Relaxed crystal structures

RuAuSb6 (C2/m), relaxed in r2SCAN+rVV10:
{"group": "C2/m", "cell": {"a": 13.314, "b": 9.42, "c": 9.447, "beta": 134.45}, "sites": [["Ru", "4e", 0.25, 0.25, 0], ["Au", "4f", 0.25, 0.25, 0.5], ["Sb", "4i", 0.1436, 0, 0.2948], ["Sb", "4i", 0.1695, 0, 0.0164], ["Sb", "8j", 0.0098, 0.3474, 0.8541], ["Sb", "8j", 0.1516, 0.1569, 0.6622]]}

MgRuSb (P4/nmm), relaxed in r2SCAN+rVV10:
{"group": "P4/nmm", "origin": 2, "cell": {"a": 4.34, "c": 6.163}, "sites": [["Mg", "2c", 0.25, 0.25, 0.2788], ["Ru", "2a", 0.75, 0.25, 0], ["Sb", "2c", 0.25, 0.25, 0.7504]]}

MgRuSb (F-43m), relaxed in r2SCAN+rVV10:
{"group": "F-43m", "cell": {"a": 6.178}, "sites": [["Mg", "4b", 0.5, 0.5, 0.5], ["Ru", "4c", 0.25, 0.25, 0.25], ["Sb", "4a", 0, 0, 0]]}

Th5RuSb3 (P63/mcm), relaxed in r2SCAN+rVV10:
{"group": "P6_3/mcm", "cell": {"a": 9.491, "c": 6.443}, "sites": [["Th", "4d", "1/3", "2/3", 0], ["Th", "6g", 0.2473, 0, 0.25], ["Ru", "2b", 0, 0, 0], ["Sb", "6g", 0.6071, 0, 0.25]]}

Th4Ru7Sb6 (Im-3m), relaxed in r2SCAN+rVV10:
{"group": "Im-3m", "cell": {"a": 8.846}, "sites": [["Th", "8c", 0.25, 0.25, 0.25], ["Ru", "2a", 0, 0, 0], ["Ru", "12d", 0.25, 0, 0.5], ["Sb", "12e", 0.3192, 0, 0]]}
